Relaxed crystal structures

HfBeAs2 (P3m1), relaxed in r2SCAN+rVV10:
{"group": "P3m1", "cell": {"a": 3.746, "c": 6.158}, "sites": [["Hf", "1a", 0, 0, 0], ["As", "1b", "1/3", "2/3", 0.2471], ["As", "1c", "2/3", "1/3", 0.7191], ["Be", "1b", "1/3", "2/3", 0.6055]]}

ScHfCAs (P63mc), relaxed in r2SCAN+rVV10:
{"group": "P6_3mc", "cell": {"a": 3.456, "c": 12.361}, "sites": [["C", "2a", 0, 0, 0], ["Hf", "2b", "1/3", "2/3", 0.094], ["Sc", "2b", "1/3", "2/3", 0.3924], ["As", "2b", "1/3", "2/3", 0.743]]}

B2BiAs (P-4m2), relaxed in r2SCAN+rVV10:
{"group": "P-4m2", "cell": {"a": 3.602, "c": 5.165}, "sites": [["B", "2g", 0, 0.5, 0.219], ["As", "1a", 0, 0, 0], ["Bi", "1c", 0.5, 0.5, 0.5]]}

BeAlAsPo (R3m), relaxed in r2SCAN+rVV10:
{"group": "R3m", "cell": {"a": 4.067, "c": 19.96}, "sites": [["Al", "3a", 0, 0, 0], ["Po", "3a", 0, 0, 0.1383], ["Be", "3a", 0, 0, 0.5175], ["As", "3a", 0, 0, 0.6291]]}

Be3SiAs2Po2 (P-4m2), relaxed in r2SCAN+rVV10:
{"group": "P-4m2", "cell": {"a": 3.93, "c": 11.196}, "sites": [["Si", "1a", 0, 0, 0], ["As", "2g", 0, 0.5, 0.1257], ["Be", "2f", 0.5, 0.5, 0.2265], ["Po", "2g", 0, 0.5, 0.6353], ["Be", "1d", 0, 0, 0.5]]}

LiWAs (F-43m), relaxed in r2SCAN+rVV10:
{"group": "F-43m", "cell": {"a": 5.822}, "sites": [["W", "4a", 0, 0, 0], ["Li", "4b", 0.5, 0.5, 0.5], ["As", "4c", 0.25, 0.25, 0.25]]}

LiWAs (F-43m), no spin, relaxed in r2SCAN+rVV10:
{"group": "F-43m", "cell": {"a": 5.796}, "sites": [["W", "4a", 0, 0, 0], ["Li", "4b", 0.5, 0.5, 0.5], ["As", "4c", 0.25, 0.25, 0.25]]}
